Relaxed surfaces of GaTi4N3 (P63/mmc)

Miller indices refer to the conventional cell with roughly a = 3.0 Å, c = 23.2 Å. A slab's termination, or an adsorbate's site, needn't be the most stable one. Unless it was free, the lattice is the bulk crystal's, which may come from another functional.

A (10-10) slab with OH added as an adsorbate (Ga12HN36OTi48), relaxed in RPBE with the first 80 atoms held:
98
Lattice="6.0414 0 0 0 23.385 0 0 0 26.908" pbc="T T F"
Ga 0 17.539 6.26
Ga 3.021 17.539 6.26
Ti 1.51 15.297 7.139
Ti 4.531 15.297 7.139
Ti 1.51 19.781 7.139
Ti 4.531 19.781 7.139
N 0 14.095 7.781
N 3.021 14.095 7.781
N 0 20.983 7.781
N 3.021 20.983 7.781
Ti 1.51 12.991 8.829
Ti 4.531 12.991 8.829
Ga 1.51 17.539 8.776
Ga 4.531 17.539 8.776
Ti 1.51 22.086 8.829
Ti 4.531 22.086 8.829
N 0 0 9.588
N 3.021 0 9.588
N 0 11.693 9.588
N 3.021 11.693 9.588
Ti 0 15.324 9.588
Ti 3.021 15.324 9.588
Ti 0 19.754 9.588
Ti 3.021 19.754 9.588
Ti 1.51 1.271 10.46
Ti 4.531 1.271 10.46
Ti 1.51 10.422 10.46
Ti 4.531 10.422 10.46
N 1.51 14.184 10.46
N 4.531 14.184 10.46
N 1.51 20.894 10.46
N 4.531 20.894 10.46
N 0 2.491 11.332
N 3.021 2.491 11.332
N 0 9.201 11.332
N 3.021 9.201 11.332
Ti 0 12.963 11.332
Ti 3.021 12.963 11.332
Ga 0 17.539 11.332
Ga 3.021 17.539 11.332
Ti 0 22.115 11.332
Ti 3.021 22.115 11.332
N 1.51 0 12.204
N 4.531 0 12.204
Ti 1.51 3.631 12.204
Ti 4.531 3.631 12.204
Ti 1.51 8.061 12.204
Ti 4.531 8.061 12.204
N 1.51 11.693 12.204
N 4.531 11.693 12.204
Ti 1.51 15.324 12.204
Ti 4.531 15.324 12.204
Ti 1.51 19.754 12.204
Ti 4.531 19.754 12.204
Ti 0 1.271 13.076
Ti 3.021 1.271 13.076
Ga 0 5.846 13.076
Ga 3.021 5.846 13.076
Ti 0 10.422 13.076
Ti 3.021 10.422 13.076
N 0 14.184 13.076
N 3.021 14.184 13.076
N 0 20.894 13.076
N 3.021 20.894 13.076
N 1.51 2.491 13.948
N 4.531 2.491 13.948
N 1.51 9.201 13.948
N 4.531 9.201 13.948
Ti 1.51 12.963 13.948
Ti 4.531 12.963 13.948
Ti 1.51 22.115 13.948
Ti 4.531 22.115 13.948
N 0 0 14.82
N 3.021 0 14.82
Ti 0 3.631 14.82
Ti 3.021 3.631 14.82
Ti 0 8.061 14.82
Ti 3.021 8.061 14.82
N 0 11.693 14.82
N 3.021 11.693 14.82
Ti 1.515 1.294 15.563
Ti 4.526 1.294 15.563
Ga 1.538 5.817 15.632
Ga 4.503 5.817 15.632
Ti 1.509 10.406 15.572
Ti 4.532 10.406 15.572
N 0 2.372 16.497
N 3.021 2.416 16.638
N 0 9.314 16.623
N 3.021 9.33 16.615
Ti 1.53 8.129 17.261
Ti 4.512 8.129 17.261
Ti 1.447 3.51 17.415
Ti 4.595 3.51 17.415
Ga 0 6.018 17.961
Ga 3.021 5.826 18.171
O 0 3.132 18.922
H 0 3.682 19.721

A (10-10) slab with OH added as an adsorbate (Ga12HN36OTi48), relaxed in RPBE with the first 80 atoms held:
98
Lattice="6.0414 0 0 0 23.385 0 0 0 26.908" pbc="T T F"
Ga 0 17.539 6.26
Ga 3.021 17.539 6.26
Ti 1.51 15.297 7.139
Ti 4.531 15.297 7.139
Ti 1.51 19.781 7.139
Ti 4.531 19.781 7.139
N 0 14.095 7.781
N 3.021 14.095 7.781
N 0 20.983 7.781
N 3.021 20.983 7.781
Ti 1.51 12.991 8.829
Ti 4.531 12.991 8.829
Ga 1.51 17.539 8.776
Ga 4.531 17.539 8.776
Ti 1.51 22.086 8.829
Ti 4.531 22.086 8.829
N 0 0 9.588
N 3.021 0 9.588
N 0 11.693 9.588
N 3.021 11.693 9.588
Ti 0 15.324 9.588
Ti 3.021 15.324 9.588
Ti 0 19.754 9.588
Ti 3.021 19.754 9.588
Ti 1.51 1.271 10.46
Ti 4.531 1.271 10.46
Ti 1.51 10.422 10.46
Ti 4.531 10.422 10.46
N 1.51 14.184 10.46
N 4.531 14.184 10.46
N 1.51 20.894 10.46
N 4.531 20.894 10.46
N 0 2.491 11.332
N 3.021 2.491 11.332
N 0 9.201 11.332
N 3.021 9.201 11.332
Ti 0 12.963 11.332
Ti 3.021 12.963 11.332
Ga 0 17.539 11.332
Ga 3.021 17.539 11.332
Ti 0 22.115 11.332
Ti 3.021 22.115 11.332
N 1.51 0 12.204
N 4.531 0 12.204
Ti 1.51 3.631 12.204
Ti 4.531 3.631 12.204
Ti 1.51 8.061 12.204
Ti 4.531 8.061 12.204
N 1.51 11.693 12.204
N 4.531 11.693 12.204
Ti 1.51 15.324 12.204
Ti 4.531 15.324 12.204
Ti 1.51 19.754 12.204
Ti 4.531 19.754 12.204
Ti 0 1.271 13.076
Ti 3.021 1.271 13.076
Ga 0 5.846 13.076
Ga 3.021 5.846 13.076
Ti 0 10.422 13.076
Ti 3.021 10.422 13.076
N 0 14.184 13.076
N 3.021 14.184 13.076
N 0 20.894 13.076
N 3.021 20.894 13.076
N 1.51 2.491 13.948
N 4.531 2.491 13.948
N 1.51 9.201 13.948
N 4.531 9.201 13.948
Ti 1.51 12.963 13.948
Ti 4.531 12.963 13.948
Ti 1.51 22.115 13.948
Ti 4.531 22.115 13.948
N 0 0 14.82
N 3.021 0 14.82
Ti 0 3.631 14.82
Ti 3.021 3.631 14.82
Ti 0 8.061 14.82
Ti 3.021 8.061 14.82
N 0 11.693 14.82
N 3.021 11.693 14.82
Ti 1.51 1.305 15.577
Ti 4.531 1.288 15.563
Ga 4.531 5.848 15.604
Ti 1.51 10.402 15.575
Ti 4.531 10.4 15.575
Ga 1.51 5.796 15.654
N 0.004 2.417 16.59
N 3.017 2.416 16.59
N 3.022 9.303 16.623
N 6.04 9.303 16.623
Ti 4.532 3.607 17.24
Ti 1.511 8.121 17.273
Ti 4.531 8.1 17.257
Ti 1.511 3.409 17.601
Ga 3.033 5.874 18.075
Ga 6.029 5.875 18.074
O 1.51 2.746 19.332
H 1.506 3.158 20.205
